Relaxed crystal structures

SrAl2S4 (Cccm), relaxed in PBE:
{"group": "Cccm", "cell": {"a": 5.969, "b": 10.612, "c": 10.647}, "sites": [["Sr", "4a", 0, 0, 0.25], ["Al", "8l", -0.0011, 0.2609, 0], ["S", "8l", 0.2326, 0.0888, 0], ["S", "8k", 0.25, 0.75, 0.1617]]}

BaAl2S4 (Cccm), relaxed in PBE:
{"group": "Cccm", "cell": {"a": 5.966, "b": 11.073, "c": 11.117}, "sites": [["Ba", "4a", 0, 0, 0.25], ["Al", "8l", -0.0008, 0.2585, 0], ["S", "8l", 0.236, 0.0952, 0], ["S", "8k", 0.25, 0.75, 0.1549]]}

LiAlS2 (I-42d), relaxed in PBE:
{"group": "I-42d", "cell": {"a": 5.599, "c": 10.284}, "sites": [["Li", "4a", 0, 0, 0], ["Al", "4b", 0, 0, 0.5], ["S", "8d", 0.2765, 0.25, 0.125]]}

MgAl2S4 (R-3m), relaxed in PBE:
{"group": "R-3m", "cell": {"a": 3.717, "c": 39.71}, "sites": [["Mg", "3a", 0, 0, 0], ["Al", "6c", 0, 0, 0.2439], ["S", "6c", 0, 0, 0.2986], ["S", "6c", 0, 0, 0.1138]]}

LiBe2AlS4 (Pc), relaxed in PBE:
{"group": "Pn", "cell": {"a": 5.939, "b": 6.279, "c": 7.281, "beta": 89.98}, "sites": [["Be", "2a", 0.004, 0.821, 0.126], ["Be", "2a", 0.505, 0.6662, 0.8748], ["Li", "2a", 0.003, 0.8391, 0.6244], ["Al", "2a", 0.5037, 0.6614, 0.3781], ["S", "2a", 0.8876, 0.6521, 0.3576], ["S", "2a", 0.4062, 0.8496, 0.6367], ["S", "2a", 0.3623, 0.8059, 0.1149], ["S", "2a", 0.3629, 0.3264, 0.3937]]}

LiAlS2 (Ibam), relaxed in PBE:
{"group": "Ibam", "cell": {"a": 10.769, "b": 5.972, "c": 5.828}, "sites": [["Al", "4a", 0, 0, 0.25], ["Li", "4b", 0.5, 0, 0.25], ["S", "8j", 0.1079, 0.2192, 0]]}
